Relaxed crystal structures

CdF2 (P42/mnm), relaxed in r2SCAN+rVV10:
{"group": "P4_2/mnm", "cell": {"a": 5.072, "c": 3.513}, "sites": [["Cd", "2a", 0, 0, 0], ["F", "4f", 0.3068, 0.3068, 0]]}

CdCl2 (P42/mnm), relaxed in r2SCAN+rVV10:
{"group": "P4_2/mnm", "cell": {"a": 6.178, "c": 3.924}, "sites": [["Cd", "2a", 0, 0, 0], ["Cl", "4f", 0.3027, 0.3027, 0]]}

HgCl2 (P42/mnm), relaxed in r2SCAN+rVV10:
{"group": "P4_2/mnm", "cell": {"a": 5.546, "c": 5.359}, "sites": [["Hg", "2a", 0, 0, 0], ["Cl", "4f", 0.2952, 0.2952, 0]]}

HgF2 (P42/mnm), relaxed in r2SCAN+rVV10:
{"group": "P4_2/mnm", "cell": {"a": 4.917, "c": 4.044}, "sites": [["Hg", "2a", 0, 0, 0], ["F", "4f", 0.3007, 0.3007, 0]]}

ZnCl2 (P42/mnm), relaxed in r2SCAN+rVV10:
{"group": "P4_2/mnm", "cell": {"a": 5.892, "c": 3.563}, "sites": [["Zn", "2a", 0, 0, 0], ["Cl", "4f", 0.3063, 0.3063, 0]]}

KrF2 (P42/mnm), relaxed in r2SCAN+rVV10:
{"group": "P4_2/mnm", "cell": {"a": 4.481, "c": 5.732}, "sites": [["Kr", "2a", 0, 0, 0], ["F", "4f", 0.2998, 0.2998, 0]]}

CdCl2 (P42/mnm), relaxed in r2SCAN:
{"group": "P4_2/mnm", "cell": {"a": 6.232, "c": 3.931}, "sites": [["Cd", "2a", 0, 0, 0], ["Cl", "4f", 0.3037, 0.3037, 0]]}

CdCl2 (Pnnm), relaxed in r2SCAN+rVV10:
{"group": "Pnnm", "cell": {"a": 5.953, "b": 6.315, "c": 3.884}, "sites": [["Cd", "2a", 0, 0, 0], ["Cl", "4g", 0.2585, 0.344, 0]]}
